Relaxed structures from a DFT study of the gas-phase abstraction Ru(C2H5)Cp(CO)2 + NH2 → Ru(CH3CH)Cp(CO)2 + NH3

They can include metastable forms and fragments. Learned potentials proposed many of the starting structures.

The reactants' complex (9 C, 12 H, 1 N, 2 O and 1 Ru atoms, doublet), relaxed in ωB97X-D3(BJ):
25
pbc="F F F"
Ru -0.482 -0.461 -0.425
C 1.003 1.01 -0.843
H 0.711 1.656 -1.687
H 1.047 1.665 0.044
C 2.392 0.434 -1.117
H 3.144 1.234 -1.247
H 2.742 -0.211 -0.294
H 2.408 -0.179 -2.033
C 0.55 -1.999 0.848
H 1.428 -2.561 0.532
C 0.552 -0.767 1.561
H 1.436 -0.194 1.836
C -0.794 -0.377 1.803
H -1.116 0.526 2.321
C -1.646 -1.405 1.263
H -2.734 -1.415 1.3
C -0.824 -2.399 0.678
H -1.167 -3.31 0.189
C -1.745 0.757 -1.037
O -2.53 1.518 -1.392
C -0.197 -1.106 -2.15
O -0.013 -1.521 -3.204
N -1.384 2.908 1.426
H -0.605 2.938 0.755
H -2.176 3.261 0.874
